Relaxed structures from a DFT study of these cases:
- atomic S on the Al-terminated RuAl(100) surface; 1.4 S atoms/nm²
- subsurface interstitial S under the Al-terminated RuAl(100) surface; 1.4 S atoms/nm²
- inward diffusion of S at the Al-terminated RuAl(100) surface; 1.4 S atoms/nm²
- outward diffusion of S at the Al-terminated RuAl(100) surface; 1.4 S atoms/nm²
- the transition state for diffusion of S into the Al-terminated RuAl(100) surface; 1.4 S atoms/nm²

They can include metastable forms, forms that only their symmetry keeps from distorting, and reference structures, such as a clean host or a free molecule. Many lattices were held, and may come from another functional. Learned potentials proposed many of the starting structures, and made any amorphous part.

A slab (40 Al, 32 Ru and 1 S atoms), relaxed in rev-vdW-DF2 with the first 24 atoms held:
73
Lattice="8.4615 0 0 0 8.4615 0 0 0 25.5" pbc="T T F"
Al 0 0 5.5
Al 4.231 0 5.5
Al 2.115 2.115 5.5
Al 6.346 2.115 5.5
Al 0 4.231 5.5
Al 4.231 4.231 5.5
Al 2.115 6.346 5.5
Al 6.346 6.346 5.5
Ru 2.115 0 6.996
Ru 6.346 0 6.996
Ru 0 2.115 6.996
Ru 4.231 2.115 6.996
Ru 2.115 4.231 6.996
Ru 6.346 4.231 6.996
Ru 0 6.346 6.996
Ru 4.231 6.346 6.996
Al 0 0 8.492
Al 4.231 0 8.492
Al 2.115 2.115 8.492
Al 6.346 2.115 8.492
Al 0 4.231 8.492
Al 4.231 4.231 8.492
Al 2.115 6.346 8.492
Al 6.346 6.346 8.492
Ru 2.115 0 9.989
Ru 6.346 0 9.985
Ru 0 2.116 9.987
Ru 4.231 2.116 9.987
Ru 2.115 4.231 9.988
Ru 6.346 4.231 9.989
Ru 0 6.346 9.987
Ru 4.231 6.346 9.987
Al 4.234 0 11.477
Al 8.458 0 11.477
Al 2.115 2.122 11.477
Al 6.346 2.112 11.477
Al 0.006 4.231 11.478
Al 4.225 4.231 11.478
Al 2.115 6.34 11.478
Al 6.346 6.35 11.477
Ru 2.115 0 12.963
Ru 6.346 0.001 12.972
Ru 0.001 2.117 12.968
Ru 4.23 2.117 12.969
Ru 2.116 4.231 12.993
Ru 6.346 4.231 12.963
Ru 0.001 6.346 12.968
Ru 4.23 6.346 12.969
Al 0.008 0.001 14.451
Al 4.222 0.001 14.451
Al 2.115 2.097 14.459
Al 6.346 2.124 14.451
Al 4.249 4.232 14.459
Al 8.443 4.232 14.459
Al 6.346 6.339 14.451
Al 2.115 6.365 14.459
Ru 2.115 4.232 15.941
Ru 2.115 0.002 16.031
Ru 6.346 0.001 15.989
Ru 0.003 2.12 16.007
Ru 4.228 2.12 16.007
Ru 6.346 4.232 16.031
Ru 0.003 6.344 16.008
Ru 4.227 6.344 16.008
Al 4.238 0.001 17.271
Al 8.454 0.001 17.271
Al 2.115 2.12 17.305
Al 6.346 2.109 17.271
Al 0.003 4.232 17.303
Al 4.227 4.232 17.303
Al 2.115 6.344 17.302
Al 6.346 6.354 17.271
S 2.115 4.222 18.705

A slab (40 Al, 32 Ru and 1 S atoms), relaxed in rev-vdW-DF2 with the first 24 atoms held:
73
Lattice="8.4615 0 0 0 8.4615 0 0 0 25.5" pbc="T T F"
Al 0 0 5.5
Al 4.231 0 5.5
Al 2.115 2.115 5.5
Al 6.346 2.115 5.5
Al 0 4.231 5.5
Al 4.231 4.231 5.5
Al 2.115 6.346 5.5
Al 6.346 6.346 5.5
Ru 2.115 0 6.996
Ru 6.346 0 6.996
Ru 0 2.115 6.996
Ru 4.231 2.115 6.996
Ru 2.115 4.231 6.996
Ru 6.346 4.231 6.996
Ru 0 6.346 6.996
Ru 4.231 6.346 6.996
Al 0 0 8.492
Al 4.231 0 8.492
Al 2.115 2.115 8.492
Al 6.346 2.115 8.492
Al 0 4.231 8.492
Al 4.231 4.231 8.492
Al 2.115 6.346 8.492
Al 6.346 6.346 8.492
Ru 2.114 0.004 9.988
Ru 6.344 -0.001 9.989
Ru 4.225 2.115 9.988
Ru 8.46 2.115 9.979
Ru 2.114 4.227 9.988
Ru 6.344 4.232 9.988
Ru 0.006 6.346 9.986
Ru 4.24 6.346 10.006
Al 2.169 6.346 11.449
Al 8.451 0.026 11.468
Al 2.088 2.116 11.484
Al 6.353 2.116 11.465
Al 4.221 4.245 11.471
Al 8.452 4.205 11.468
Al 6.351 6.346 11.47
Al 4.221 8.447 11.471
Ru 4.209 2.116 12.92
Ru 0.09 6.346 12.887
Ru 6.325 0.013 12.984
Ru 8.444 2.116 12.995
Ru 6.325 4.219 12.984
Ru 2.101 4.251 12.997
Ru 2.101 8.442 12.997
Ru 4.257 6.346 13.069
Al 6.671 6.347 14.281
Al 4.144 0.17 14.42
Al 6.275 2.116 14.447
Al 4.144 4.061 14.42
Al 2.081 2.116 14.464
Al 8.451 4.247 14.455
Al 2.03 6.347 14.506
Al 8.451 8.446 14.455
S 4.685 6.346 15.351
Ru 8.354 2.116 15.971
Ru 6.172 4.39 16.036
Ru 6.171 8.303 16.036
Ru 4.161 2.116 16.081
Ru 2.102 4.275 16.132
Ru 8.412 6.347 16.09
Ru 2.102 8.419 16.131
Al 6.292 2.116 17.233
Al 8.367 0.043 17.27
Al 1.977 2.116 17.3
Al 8.367 4.189 17.27
Ru 4.179 6.347 17.432
Al 1.818 6.348 17.634
Al 4.128 0.257 17.671
Al 4.128 3.974 17.672
Al 6.572 6.346 17.75

A slab (40 Al, 32 Ru and 1 S atoms), relaxed in rev-vdW-DF2 with the first 24 atoms held:
73
Lattice="8.4615 0 0 0 8.4615 0 0 0 25.5" pbc="T T F"
Al 0 0 5.5
Al 4.231 0 5.5
Al 2.115 2.115 5.5
Al 6.346 2.115 5.5
Al 0 4.231 5.5
Al 4.231 4.231 5.5
Al 2.115 6.346 5.5
Al 6.346 6.346 5.5
Ru 2.115 0 6.996
Ru 6.346 0 6.996
Ru 0 2.115 6.996
Ru 4.231 2.115 6.996
Ru 2.115 4.231 6.996
Ru 6.346 4.231 6.996
Ru 0 6.346 6.996
Ru 4.231 6.346 6.996
Al 0 0 8.492
Al 4.231 0 8.492
Al 2.115 2.115 8.492
Al 6.346 2.115 8.492
Al 0 4.231 8.492
Al 4.231 4.231 8.492
Al 2.115 6.346 8.492
Al 6.346 6.346 8.492
Ru 4.295 2.116 9.993
Ru 8.396 2.116 9.993
Ru 6.345 4.247 10.026
Ru 2.115 4.296 9.993
Ru 4.246 6.347 10.026
Ru 8.445 6.347 10.026
Ru 2.115 8.397 9.993
Ru 6.345 8.446 10.025
Al 2.115 2.115 10.995
Al 6.345 2.117 11.516
Al 4.249 4.252 11.533
Al 8.441 4.251 11.533
Al 2.113 6.348 11.516
Al 4.249 8.443 11.533
Al 8.44 8.443 11.533
Al 6.344 6.348 11.589
Ru 6.343 0.02 13.104
S 2.114 2.119 13.104
Ru 4.345 2.118 13.116
Ru 8.344 2.118 13.116
Ru 6.343 4.216 13.103
Ru 2.113 4.35 13.117
Ru 0.014 6.348 13.103
Ru 4.211 6.349 13.104
Ru 2.113 8.349 13.116
Al 6.341 6.35 14.611
Al 6.344 2.118 14.718
Al 4.242 4.249 14.67
Al 8.442 4.249 14.67
Al 2.111 6.35 14.717
Al 4.242 8.449 14.67
Al 8.442 8.449 14.67
Al 2.108 2.12 15.208
Ru 6.341 0.007 16.218
Ru 6.341 4.232 16.217
Ru 4.222 6.35 16.218
Ru 8.458 6.35 16.216
Ru 4.246 2.119 16.331
Ru 8.436 2.119 16.333
Ru 2.11 4.255 16.333
Ru 2.11 8.445 16.332
Al 4.257 4.265 17.524
Al 8.425 4.267 17.524
Al 6.341 6.35 17.464
Al 4.256 8.434 17.524
Al 8.425 8.434 17.524
Al 6.339 2.12 17.555
Al 2.108 6.351 17.555
Al 2.111 2.119 17.723

A slab (40 Al, 32 Ru and 1 S atoms), relaxed in rev-vdW-DF2 with the first 24 atoms held:
73
Lattice="8.4615 0 0 0 8.4615 0 0 0 25.5" pbc="T T F"
Al 0 0 5.5
Al 4.231 0 5.5
Al 2.115 2.115 5.5
Al 6.346 2.115 5.5
Al 0 4.231 5.5
Al 4.231 4.231 5.5
Al 2.115 6.346 5.5
Al 6.346 6.346 5.5
Ru 2.115 0 6.996
Ru 6.346 0 6.996
Ru 0 2.115 6.996
Ru 4.231 2.115 6.996
Ru 2.115 4.231 6.996
Ru 6.346 4.231 6.996
Ru 0 6.346 6.996
Ru 4.231 6.346 6.996
Al 0 0 8.492
Al 4.231 0 8.492
Al 2.115 2.115 8.492
Al 6.346 2.115 8.492
Al 0 4.231 8.492
Al 4.231 4.231 8.492
Al 2.115 6.346 8.492
Al 6.346 6.346 8.492
Ru 2.116 0 9.984
Ru 6.347 0 9.988
Ru 0.001 2.116 9.985
Ru 4.231 2.116 9.988
Ru 2.116 4.231 9.985
Ru 6.346 4.231 9.986
Ru 0.001 6.346 9.985
Ru 4.231 6.346 9.988
Al 0 0 11.471
Al 4.231 0 11.472
Al 2.115 2.116 11.474
Al 6.348 2.118 11.476
Al -0.001 4.231 11.472
Al 4.233 4.231 11.473
Al 2.115 6.345 11.474
Al 6.348 6.344 11.476
Ru 2.111 0 12.965
Ru 6.352 0 12.976
Ru 0.002 2.115 12.966
Ru 4.231 2.121 12.972
Ru 2.116 4.231 12.965
Ru 6.347 4.231 12.972
Ru 0.002 6.347 12.966
Ru 4.231 6.341 12.972
Al 4.235 0 14.381
Al 8.459 0 14.442
Al 0.006 4.231 14.438
Al 4.226 4.231 14.444
Al 2.128 2.111 14.462
Al 6.336 2.104 14.455
Al 2.128 6.351 14.462
Al 6.336 6.357 14.455
Ru 2.184 0.001 16.02
Ru 0.011 2.098 15.974
Ru 2.141 4.231 15.998
Ru 6.323 4.231 15.987
Ru 0.011 6.364 15.975
Ru 6.285 0 16.136
Ru 4.223 2.055 16.089
Ru 4.222 6.407 16.088
S 4.211 0 17.187
Al 0.008 4.231 17.234
Al 0.036 0 17.271
Al 6.413 2.179 17.292
Al 4.221 4.231 17.286
Al 6.412 6.283 17.292
Al 2.045 2.176 17.428
Al 2.046 6.287 17.429
Al 2.649 0.001 18.99

A slab (40 Al, 32 Ru and 1 S atoms), relaxed in rev-vdW-DF2 with the first 24 atoms held:
73
Lattice="8.4615 0 0 0 8.4615 0 0 0 25.5" pbc="T T F"
Al 0 0 5.5
Al 4.231 0 5.5
Al 2.115 2.115 5.5
Al 6.346 2.115 5.5
Al 0 4.231 5.5
Al 4.231 4.231 5.5
Al 2.115 6.346 5.5
Al 6.346 6.346 5.5
Ru 2.115 0 6.996
Ru 6.346 0 6.996
Ru 0 2.115 6.996
Ru 4.231 2.115 6.996
Ru 2.115 4.231 6.996
Ru 6.346 4.231 6.996
Ru 0 6.346 6.996
Ru 4.231 6.346 6.996
Al 0 0 8.492
Al 4.231 0 8.492
Al 2.115 2.115 8.492
Al 6.346 2.115 8.492
Al 0 4.231 8.492
Al 4.231 4.231 8.492
Al 2.115 6.346 8.492
Al 6.346 6.346 8.492
Ru 2.115 0.003 9.986
Ru 6.346 0 9.981
Ru 0.002 2.117 9.985
Ru 4.228 2.117 9.985
Ru 2.115 4.23 9.984
Ru 6.346 4.231 9.989
Ru 0.002 6.345 9.987
Ru 4.229 6.346 9.987
Al 0.01 0.007 11.47
Al 4.221 0.008 11.47
Al 2.115 2.127 11.485
Al 6.346 2.121 11.462
Al 0.013 4.226 11.482
Al 4.218 4.226 11.482
Al 2.115 6.341 11.473
Al 6.347 6.343 11.46
Ru 2.116 0.007 12.963
Ru 6.346 0.016 12.954
Ru 4.247 2.107 12.987
Ru 8.445 2.107 12.987
Ru 2.116 4.234 12.997
Ru 6.346 4.217 12.954
Ru 0.003 6.36 12.965
Ru 4.229 6.36 12.965
Al 6.347 6.317 14.298
Al 2.115 2.108 14.441
Al 2.116 6.372 14.43
Al 0.01 0.001 14.458
Al 4.221 0.001 14.459
Al 6.346 2.143 14.466
Al 4.257 4.238 14.451
Al 8.436 4.238 14.451
Ru 4.247 2.125 15.984
Ru 8.446 2.125 15.983
Ru 2.115 4.289 16.019
Ru 4.283 6.335 15.988
Ru 8.41 6.336 15.987
Ru 2.116 8.455 16.059
Ru 6.346 4.283 16.173
S 6.347 6.741 16.724
Al 6.347 1.808 17.241
Al 2.116 2.131 17.268
Al 2.116 6.364 17.301
Al 4.253 0.053 17.361
Al 8.44 0.053 17.36
Al 0.055 4.173 17.39
Al 4.175 4.172 17.391
Ru 6.347 7.9 18.544
Al 6.344 5.339 18.794

A slab (40 Al, 32 Ru and 1 S atoms), relaxed in rev-vdW-DF2 with the first 24 atoms held:
73
Lattice="8.4615 0 0 0 8.4615 0 0 0 25.5" pbc="T T F"
Al 0 0 5.5
Al 4.231 0 5.5
Al 2.115 2.115 5.5
Al 6.346 2.115 5.5
Al 0 4.231 5.5
Al 4.231 4.231 5.5
Al 2.115 6.346 5.5
Al 6.346 6.346 5.5
Ru 2.115 0 6.996
Ru 6.346 0 6.996
Ru 0 2.115 6.996
Ru 4.231 2.115 6.996
Ru 2.115 4.231 6.996
Ru 6.346 4.231 6.996
Ru 0 6.346 6.996
Ru 4.231 6.346 6.996
Al 0 0 8.492
Al 4.231 0 8.492
Al 2.115 2.115 8.492
Al 6.346 2.115 8.492
Al 0 4.231 8.492
Al 4.231 4.231 8.492
Al 2.115 6.346 8.492
Al 6.346 6.346 8.492
Ru 2.123 0.004 9.995
Ru 6.338 0.004 9.995
Ru 0 2.121 9.984
Ru 4.231 2.119 9.995
Ru 2.117 4.227 9.991
Ru 6.345 4.227 9.991
Ru 0 6.332 9.987
Ru 4.231 6.348 9.979
Al 0 0.02 11.377
Al 2.086 2.109 11.492
Al 6.376 2.108 11.492
Al 0 4.183 11.473
Al 4.231 4.255 11.486
Al 2.131 6.355 11.472
Al 6.331 6.355 11.472
Al 4.231 8.456 11.473
Ru 4.231 2.099 12.923
Ru 0 6.376 12.931
Ru 2.097 4.235 12.974
Ru 6.366 4.234 12.974
Ru 4.23 6.394 12.979
Ru 2.034 0.008 13.081
Ru 6.428 0.007 13.085
Ru 0 2.059 13.192
S 0.003 8.266 14.168
Al 2.288 2.202 14.427
Al 6.172 2.201 14.428
Al 4.231 4.26 14.424
Al 0 4.364 14.405
Al 2.176 6.297 14.432
Al 6.284 6.296 14.433
Al 4.23 0.061 14.464
Al 8.46 2.009 15.695
Ru 8.459 6.564 15.855
Ru 4.229 6.418 15.968
Ru 2.046 0.177 16.145
Ru 4.229 2.219 16.06
Ru 2.015 4.257 16.105
Ru 6.444 4.256 16.109
Ru 6.411 0.176 16.152
Al 2.128 6.438 17.249
Al 4.228 0.039 17.27
Al 4.229 4.366 17.266
Al 6.33 6.437 17.252
Al 0 4.589 17.542
Al 2.355 2.215 17.613
Al 6.097 2.215 17.617
Al 8.46 8.284 17.675
Ru 8.457 2.204 17.973

A slab (40 Al, 32 Ru and 1 S atoms), relaxed in rev-vdW-DF2 with the first 24 atoms held:
73
Lattice="8.4615 0 0 0 8.4615 0 0 0 25.5" pbc="T T F"
Al 0 0 5.5
Al 4.231 0 5.5
Al 2.115 2.115 5.5
Al 6.346 2.115 5.5
Al 0 4.231 5.5
Al 4.231 4.231 5.5
Al 2.115 6.346 5.5
Al 6.346 6.346 5.5
Ru 2.115 0 6.996
Ru 6.346 0 6.996
Ru 0 2.115 6.996
Ru 4.231 2.115 6.996
Ru 2.115 4.231 6.996
Ru 6.346 4.231 6.996
Ru 0 6.346 6.996
Ru 4.231 6.346 6.996
Al 0 0 8.492
Al 4.231 0 8.492
Al 2.115 2.115 8.492
Al 6.346 2.115 8.492
Al 0 4.231 8.492
Al 4.231 4.231 8.492
Al 2.115 6.346 8.492
Al 6.346 6.346 8.492
Ru 2.116 0.013 9.981
Ru 0.012 2.117 9.981
Ru 4.23 2.116 9.978
Ru 2.117 4.23 9.978
Ru 6.334 4.229 9.981
Ru 4.228 6.335 9.981
Ru 8.446 6.362 10.006
Ru 6.362 8.446 10.008
Al 6.353 2.104 11.431
Al 8.455 4.241 11.429
Al 2.104 6.355 11.43
Al 4.241 8.454 11.43
Al 0.038 0.038 11.498
Al 2.142 2.142 11.49
Al 4.206 4.206 11.488
Al 6.307 6.307 11.495
Ru 2.204 0.008 12.954
Ru 6.314 0.03 12.967
Ru 4.274 2.074 13
Ru 0.007 2.204 12.955
Ru 6.34 4.143 12.953
Ru 2.075 4.273 12.998
Ru 0.032 6.312 12.963
Ru 4.142 6.34 12.954
Al 0.437 0.436 14.466
Al 6.38 2.126 14.541
Al 2.214 2.215 14.498
Al 4.136 4.136 14.497
Al 8.43 4.22 14.541
Al 5.917 5.917 14.462
Al 2.125 6.381 14.541
Al 4.218 8.43 14.541
S 7.411 7.407 14.626
Ru 2.155 0.008 16.149
Ru 4.259 2.089 16.102
Ru 0.009 2.156 16.15
Ru 6.34 4.194 16.143
Ru 2.088 4.26 16.099
Ru 4.192 6.34 16.146
Ru 6.316 0.029 16.293
Ru 0.031 6.315 16.3
Al 0.066 0.067 17.43
Al 2.15 2.151 17.365
Al 6.356 2.15 17.446
Al 4.2 4.201 17.363
Al 8.453 4.197 17.45
Al 6.279 6.278 17.431
Al 2.151 6.354 17.448
Al 4.199 8.453 17.447
